Relaxed structures: Fd-3m LuIr2(100) on I-42m Cu2HgGeS4(001)

1 cell of LuIr2(100) on 1 of Cu2HgGeS4(001), with [01-1] along [100]; the film is strained by +4.5% and +4.5% in the plane and −4.9% along its normal. The learned potential PET-MAD placed the film on the substrate, for up to three pairs of terminations. DFT then relaxed up to 6 Å on each side of the interface, with the rest of the substrate held and the rest of the film rigid, and the same atoms of each slab alone.

The interface (10 Cu, 5 Ge, 5 Hg, 14 Ir, 7 Lu and 20 S atoms), relaxed in r2SCAN+rVV10:
61
Lattice="5.4911 0 0 0 5.4911 0 0 0 50.4" pbc="T T F"
Cu 0.001 2.759 6.907
S 3.838 1.435 7.038
S 1.667 4.066 7.038
Hg 5.489 0 8.374
Ge 2.746 2.746 8.502
S 1.494 1.497 9.896
S 4.003 3.991 9.896
Cu 0.002 2.743 11.082
Cu 2.748 5.487 11.071
S 4.255 1.236 12.271
S 1.236 4.255 12.271
Ge 0 0 13.686
Hg 2.746 2.746 13.686
S 1.236 1.236 15.101
S 4.255 4.255 15.101
Cu 2.746 0 16.296
Cu 0 2.746 16.296
S 3.981 1.51 17.491
S 1.51 3.981 17.491
Hg 0 0 18.906
Ge 2.746 2.746 18.906
S 1.51 1.51 20.321
S 3.981 3.981 20.321
Cu 2.746 0 21.516
Cu 0 2.746 21.516
S 4.255 1.236 22.711
S 1.236 4.255 22.711
Ge 0 0 24.126
Hg 2.746 2.746 24.126
S 1.236 1.236 25.541
S 4.255 4.255 25.541
Cu 2.709 5.448 26.703
Cu 0.023 2.755 26.806
S 3.899 1.519 27.819
S 1.52 4.023 27.974
Hg 4.949 5.206 29.325
Ge 2.839 2.833 29.377
S 0.94 2.062 30.826
Cu 4.547 3.259 30.921
S 2.336 4.945 31.995
Lu 5.079 0.357 32.283
Ir 0.793 3.121 32.963
Ir 3.502 3.289 33.282
Lu 2.299 0.783 34.186
Ir 5.04 1.76 34.808
Ir 5.113 4.538 34.923
Lu 2.257 3.449 35.843
Ir 3.727 0.549 36.739
Ir 0.851 0.553 36.758
Lu 5.041 3.25 37.578
Ir 2.294 1.877 38.466
Ir 2.285 4.619 38.454
Lu 5.043 0.501 39.371
Ir 0.918 3.254 40.231
Ir 3.651 3.259 40.232
Lu 2.302 0.507 41.091
Ir 5.03 1.941 42.035
Ir 5.034 4.56 42.045
Lu 2.289 3.257 42.886
Ir 1.073 0.507 43.517
Ir 3.504 0.507 43.534

The strained slab of Fd-3m LuIr2(100) alone (14 Ir and 7 Lu atoms), relaxed in r2SCAN+rVV10:
21
Lattice="5.4911 0 0 0 5.4911 0 0 0 25.6" pbc="T T F"
Lu 4.993 5.368 7.25
Ir 1.013 3.182 8.068
Ir 3.481 3.184 8.068
Lu 2.247 0.396 8.991
Ir 4.991 1.573 9.475
Ir 4.995 4.404 9.84
Lu 2.251 3.201 10.681
Ir 0.849 0.507 11.519
Ir 3.644 0.502 11.52
Lu 4.999 3.218 12.4
Ir 2.252 1.845 13.288
Ir 2.243 4.587 13.277
Lu 5.001 0.469 14.193
Ir 0.875 3.223 15.054
Ir 3.608 3.227 15.054
Lu 2.26 0.475 15.914
Ir 4.988 1.909 16.858
Ir 4.992 4.528 16.867
Lu 2.247 3.225 17.709
Ir 1.031 0.475 18.34
Ir 3.462 0.475 18.356

The interface (10 Cu, 5 Ge, 5 Hg, 14 Ir, 7 Lu and 20 S atoms), relaxed in r2SCAN+rVV10:
61
Lattice="5.4911 0 0 0 5.4911 0 0 0 50.4" pbc="T T F"
Cu 0.001 2.759 6.589
S 3.838 1.435 6.72
S 1.667 4.066 6.72
Hg 5.489 0 8.056
Ge 2.746 2.746 8.184
S 1.494 1.497 9.577
S 4.003 3.991 9.578
Cu 0.002 2.743 10.764
Cu 2.748 5.487 10.752
S 4.255 1.236 11.953
S 1.236 4.255 11.953
Ge 0 0 13.368
Hg 2.746 2.746 13.368
S 1.236 1.236 14.783
S 4.255 4.255 14.783
Cu 2.746 0 15.978
Cu 0 2.746 15.978
S 3.981 1.51 17.173
S 1.51 3.981 17.173
Hg 0 0 18.588
Ge 2.746 2.746 18.588
S 1.51 1.51 20.003
S 3.981 3.981 20.003
Cu 2.746 0 21.198
Cu 0 2.746 21.198
S 4.255 1.236 22.393
S 1.236 4.255 22.393
Ge 0 0 23.808
Hg 2.746 2.746 23.808
S 1.236 1.236 25.223
S 4.255 4.255 25.223
Cu 5.485 2.751 26.407
Cu 2.837 0.078 26.507
S 1.522 3.994 27.531
S 4.138 1.486 27.726
Ge 2.287 2.195 28.849
Hg 0.085 5.037 29.292
S 2.965 3.996 30.605
Ir 4.493 5.385 31.725
S 0.906 1.392 31.759
Cu 4.101 2.703 31.95
Lu 1.289 4.089 32.578
Ir 2.585 1.187 33.405
Ir 5.239 1.411 33.801
Lu 4.058 4.172 34.508
Ir 1.363 0.073 35.441
Ir 1.382 2.803 35.351
Lu 4.013 1.445 36.302
Ir 5.429 4.133 37.099
Ir 2.697 4.181 37.186
Lu 1.362 1.409 38.05
Ir 4.106 0.036 38.939
Ir 4.097 2.777 38.927
Lu 1.267 4.152 39.827
Ir 0.008 1.412 40.706
Ir 2.737 1.409 40.759
Lu 3.926 4.152 41.52
Ir 1.326 2.872 42.437
Ir 1.321 5.428 42.427
Lu 4.114 1.407 43.261
Ir 5.051 4.142 43.847

The strained slab of Fd-3m LuIr2(100) alone (14 Ir and 7 Lu atoms), relaxed in r2SCAN+rVV10:
21
Lattice="5.4911 0 0 0 5.4911 0 0 0 25.6" pbc="T T F"
Ir 4.003 5.124 6.993
Lu 1.25 4.225 7.552
Ir 2.707 1.335 8.45
Ir 5.295 1.342 8.455
Lu 3.993 3.955 9.302
Ir 1.257 2.88 9.995
Ir 1.26 0.052 10.153
Lu 4.007 1.257 11.034
Ir 5.399 4.093 11.943
Ir 2.558 4.095 11.981
Lu 1.268 1.363 12.795
Ir 4.004 2.732 13.671
Ir 4.013 5.481 13.683
Lu 1.174 4.107 14.572
Ir 2.644 1.363 15.503
Ir 5.406 1.366 15.45
Lu 3.833 4.106 16.265
Ir 1.233 2.826 17.182
Ir 1.228 5.382 17.172
Lu 4.021 1.361 18.005
Ir 4.957 4.097 18.592

The interface (10 Cu, 5 Ge, 5 Hg, 14 Ir, 7 Lu and 20 S atoms), relaxed in r2SCAN+rVV10:
61
Lattice="5.4911 0 0 0 5.4911 0 0 0 50.4" pbc="T T F"
Cu 0.001 2.759 6.795
S 3.838 1.435 6.926
S 1.667 4.066 6.926
Hg 5.489 0 8.262
Ge 2.746 2.746 8.39
S 1.494 1.497 9.783
S 4.003 3.991 9.784
Cu 0.002 2.743 10.97
Cu 2.748 5.487 10.959
S 4.255 1.236 12.159
S 1.236 4.255 12.159
Ge 0 0 13.574
Hg 2.746 2.746 13.574
S 1.236 1.236 14.989
S 4.255 4.255 14.989
Cu 2.746 0 16.184
Cu 0 2.746 16.184
S 3.981 1.51 17.379
S 1.51 3.981 17.379
Hg 0 0 18.794
Ge 2.746 2.746 18.794
S 1.51 1.51 20.209
S 3.981 3.981 20.209
Cu 2.746 0 21.404
Cu 0 2.746 21.404
S 4.255 1.236 22.599
S 1.236 4.255 22.599
Ge 0 0 24.014
Hg 2.746 2.746 24.014
S 1.236 1.236 25.429
S 4.255 4.255 25.429
Cu 2.788 0.045 26.641
Cu 5.404 2.671 26.619
S 1.502 3.922 27.704
S 4.129 1.347 27.958
Ge 2.811 2.691 29.091
Hg 0.554 5.057 29.675
S 3.664 4.189 30.575
S 1.631 1.903 31.016
Cu 5.117 3.03 31.868
Ir 0.379 0.404 32.193
Ir 3.207 0.743 32.309
Lu 2.316 3.558 32.958
Ir 4.634 1.92 34.14
Ir 4.738 4.733 34.098
Lu 1.879 0.69 34.811
Ir 0.698 3.348 35.7
Ir 3.321 3.3 35.831
Lu 4.654 0.562 36.701
Ir 1.908 1.94 37.58
Ir 1.917 4.69 37.591
Lu 4.661 3.317 38.47
Ir 0.522 0.609 39.365
Ir 3.297 0.596 39.365
Lu 1.916 3.291 40.192
Ir 4.666 4.549 41.019
Ir 4.653 1.787 41.341
Lu 1.917 0.526 41.906
Ir 0.687 3.342 42.811
Ir 3.136 3.353 42.814
Lu 4.661 0.059 43.629

The strained slab of Fd-3m LuIr2(100) alone (14 Ir and 7 Lu atoms), relaxed in r2SCAN+rVV10:
21
Lattice="5.4911 0 0 0 5.4911 0 0 0 25.6" pbc="T T F"
Ir 0.66 0.131 7.223
Ir 3.147 0.132 7.219
Lu 1.902 2.879 7.811
Ir 4.648 1.547 8.764
Ir 4.647 4.205 8.758
Lu 1.904 0.131 9.648
Ir 0.599 2.885 10.476
Ir 3.205 2.886 10.475
Lu 4.649 0.144 11.376
Ir 1.901 1.489 12.307
Ir 1.909 4.239 12.319
Lu 4.653 2.865 13.197
Ir 3.29 0.145 14.092
Ir 0.514 0.157 14.092
Lu 1.909 2.84 14.919
Ir 4.659 4.098 15.747
Ir 4.645 1.336 16.069
Lu 1.909 0.075 16.633
Ir 0.68 2.891 17.538
Ir 3.129 2.902 17.541
Lu 4.654 5.099 18.356
